Relaxed structures: Fm-3m Ag(111) on P41212 SiO2(101)

6 cells of Ag(111) on 1 of SiO2(101), with [1-21] along [010]; the film is strained by −0.9% and −2.3% in the plane and +1.5% along its normal. The learned potential PET-MAD placed the film on the substrate, for up to three pairs of terminations. DFT then relaxed up to 6 Å on each side of the interface, with the rest of the substrate held and the rest of the film rigid, and the same atoms of each slab alone.

The interface (Ag30O40Si20), relaxed in r2SCAN+rVV10:
90
Lattice="4.9536 0 0 0 8.4577 0 0 0 44.8" pbc="T T F"
O 3.907 5.023 6.976
O 3.921 7.579 8.129
Si 4.208 5.911 8.191
O 0.823 5.942 8.731
O 2.117 0.856 8.941
O 4.556 1.629 8.941
Si 1.109 2.041 9.048
Si 3.637 0.254 9.177
O 1.571 3.469 9.393
O 3.326 5.465 9.553
Si 1.78 5.123 9.685
O 3.789 8.297 10.719
O 1.321 5.317 11.21
Si 3.987 0.318 12.257
O 3.653 1.9 12.259
O 0.569 0.077 12.688
Si 0.964 4.868 12.699
O 4.385 4.381 12.792
O 1.908 3.646 13.165
Si 3.441 3.158 13.258
O 3.046 7.95 13.269
O 1.174 6.131 13.678
Si 1.513 7.708 13.703
O 3.779 2.687 14.764
O 1.302 8.242 15.209
Si 3.989 3.22 16.27
O 3.651 4.797 16.294
O 0.569 2.978 16.703
Si 0.964 7.77 16.714
O 4.385 7.282 16.807
O 1.908 6.547 17.18
O 3.046 2.393 17.284
Si 3.441 6.06 17.274
O 1.174 0.575 17.693
Si 1.513 2.152 17.718
O 3.779 5.588 18.779
O 1.302 2.685 19.224
Si 3.989 6.121 20.285
O 3.651 7.698 20.309
Si 0.964 2.213 20.729
O 0.569 5.88 20.719
O 4.385 1.726 20.823
O 1.908 0.991 21.195
Si 3.441 0.503 21.289
O 3.046 5.295 21.299
O 1.179 3.469 21.698
Si 1.508 5.043 21.737
O 3.811 0.106 22.794
O 1.243 5.493 23.26
Si 4.331 0.365 24.295
O 0.918 8.329 24.358
O 4.184 1.905 24.756
Si 1.212 4.881 24.761
O 2.236 3.642 24.9
O 4.691 4.411 25.208
O 3.417 7.897 25.254
Si 3.654 3.204 25.601
Si 1.833 7.725 25.557
O 1.621 6.113 25.735
O 1.431 8.451 26.92
Ag 3.012 2.937 28.034
Ag 0.484 1.582 28.301
Ag 0.49 4.305 28.285
Ag 2.94 5.705 28.33
Ag 0.422 7.049 28.428
Ag 3.071 0.115 28.451
Ag 4.615 0.111 30.717
Ag 2.123 1.537 30.671
Ag 4.584 2.902 30.668
Ag 2.103 4.303 30.654
Ag 4.58 5.722 30.707
Ag 2.128 7.138 30.729
Ag 1.285 0.104 33.074
Ag 3.762 1.513 33.074
Ag 1.285 2.923 33.074
Ag 3.762 4.333 33.074
Ag 1.285 5.742 33.074
Ag 3.762 7.152 33.074
Ag 2.933 0.1 35.456
Ag 0.456 1.509 35.456
Ag 2.933 2.919 35.456
Ag 0.456 4.329 35.456
Ag 2.933 5.738 35.456
Ag 0.456 7.148 35.456
Ag 4.58 0.103 37.852
Ag 2.103 1.512 37.852
Ag 4.58 2.922 37.852
Ag 2.103 4.331 37.852
Ag 4.58 5.741 37.852
Ag 2.103 7.151 37.852

The strained slab of Fm-3m Ag(111) alone (Ag30), relaxed in r2SCAN+rVV10:
30
Lattice="4.9536 0 0 0 8.4577 0 0 0 23.04" pbc="T T F"
Ag 2.908 0.112 6.77
Ag 0.431 1.522 6.769
Ag 2.908 2.931 6.769
Ag 0.431 4.341 6.769
Ag 2.908 5.75 6.769
Ag 0.431 7.16 6.77
Ag 4.554 0.111 9.142
Ag 2.077 1.521 9.142
Ag 4.554 2.931 9.142
Ag 2.077 4.34 9.142
Ag 4.554 5.75 9.142
Ag 2.078 7.16 9.142
Ag 1.236 0.112 11.522
Ag 3.712 1.522 11.522
Ag 1.236 2.932 11.522
Ag 3.712 4.341 11.522
Ag 1.236 5.751 11.522
Ag 3.712 7.16 11.522
Ag 2.884 0.108 13.904
Ag 0.407 1.518 13.904
Ag 2.884 2.928 13.904
Ag 0.407 4.337 13.904
Ag 2.884 5.747 13.904
Ag 0.407 7.156 13.904
Ag 4.531 0.111 16.3
Ag 2.054 1.521 16.3
Ag 4.531 2.93 16.3
Ag 2.054 4.34 16.3
Ag 4.531 5.75 16.3
Ag 2.054 7.159 16.3
